Relaxed crystal structures

ZnAlAsSe (R3m), relaxed in HSE06+D3:
{"group": "R3m", "cell": {"a": 3.969, "c": 19.448}, "sites": [["Al", "3a", 0, 0, 0], ["Zn", "3a", 0, 0, 0.5035], ["As", "3a", 0, 0, 0.6274], ["Se", "3a", 0, 0, 0.1242]]}

ZnAlAsS (R3m), relaxed in HSE06+D3:
{"group": "R3m", "cell": {"a": 3.893, "c": 18.914}, "sites": [["Al", "3a", 0, 0, 0], ["Zn", "3a", 0, 0, 0.4965], ["As", "3a", 0, 0, 0.6238], ["S", "3a", 0, 0, 0.1208]]}

ScZnAsS (R3m), relaxed in HSE06+D3:
{"group": "R3m", "cell": {"a": 3.809, "c": 19.146}, "sites": [["Sc", "3a", 0, 0, 0], ["Zn", "3a", 0, 0, 0.1475], ["As", "3a", 0, 0, 0.755], ["S", "3a", 0, 0, 0.2662]]}

YZnAsS (R3m), relaxed in HSE06+D3:
{"group": "R3m", "cell": {"a": 3.968, "c": 19.732}, "sites": [["Y", "3a", 0, 0, 0], ["Zn", "3a", 0, 0, 0.1476], ["As", "3a", 0, 0, 0.761], ["S", "3a", 0, 0, 0.2635]]}

YZnAsS (P3m1), relaxed in HSE06+D3:
{"group": "P3m1", "cell": {"a": 4.005, "c": 6.303}, "sites": [["Y", "1a", 0, 0, 0], ["As", "1b", "1/3", "2/3", 0.2771], ["Zn", "1c", "2/3", "1/3", 0.4145], ["S", "1c", "2/3", "1/3", 0.7807]]}

ZnAlSbSe (R3m), relaxed in HSE06+D3:
{"group": "R3m", "cell": {"a": 4.168, "c": 20.149}, "sites": [["Al", "3a", 0, 0, 0], ["Zn", "3a", 0, 0, 0.4924], ["Sb", "3a", 0, 0, 0.6207], ["Se", "3a", 0, 0, 0.1198]]}

ZnAlAsTe (R3m), relaxed in HSE06+D3:
{"group": "R3m", "cell": {"a": 4.092, "c": 20.354}, "sites": [["Al", "3a", 0, 0, 0], ["Zn", "3a", 0, 0, 0.5141], ["As", "3a", 0, 0, 0.6326], ["Te", "3a", 0, 0, 0.1289]]}

ZnBeTe2 (R3m), relaxed in HSE06+D3:
{"group": "R3m", "cell": {"a": 4.089, "c": 20.177}, "sites": [["Be", "3a", 0, 0, 0], ["Zn", "3a", 0, 0, 0.5019], ["Te", "3a", 0, 0, 0.6306], ["Te", "3a", 0, 0, 0.1188]]}

ZnBeTeSe (R3m), relaxed in HSE06+D3:
{"group": "R3m", "cell": {"a": 3.946, "c": 19.299}, "sites": [["Be", "3a", 0, 0, 0], ["Zn", "3a", 0, 0, 0.4904], ["Te", "3a", 0, 0, 0.6253], ["Se", "3a", 0, 0, 0.1133]]}

ZnMnTe2 (R3m), relaxed in HSE06+D3:
{"group": "R3m", "cell": {"a": 4.325, "c": 21.489}, "sites": [["Mn", "3a", 0, 0, 0], ["Zn", "3a", 0, 0, 0.4986], ["Te", "3a", 0, 0, 0.6206], ["Te", "3a", 0, 0, 0.126]]}

ZnBeTe2 (R3m), relaxed in HSEsol:
{"group": "R3m", "cell": {"a": 4.123, "c": 20.295}, "sites": [["Be", "3a", 0, 0, 0], ["Zn", "3a", 0, 0, 0.5013], ["Te", "3a", 0, 0, 0.63], ["Te", "3a", 0, 0, 0.1191]]}

ZnBeTe2 (Pna21), relaxed in HSE06+D3:
{"group": "Pna2_1", "cell": {"a": 7.034, "b": 8.172, "c": 6.728}, "sites": [["Zn", "4a", 0.0862, 0.6239, 0.996], ["Be", "4a", 0.0778, 0.1258, -0.0057], ["Te", "4a", 0.0695, 0.1116, 0.3526], ["Te", "4a", 0.0974, 0.6385, 0.3833]]}
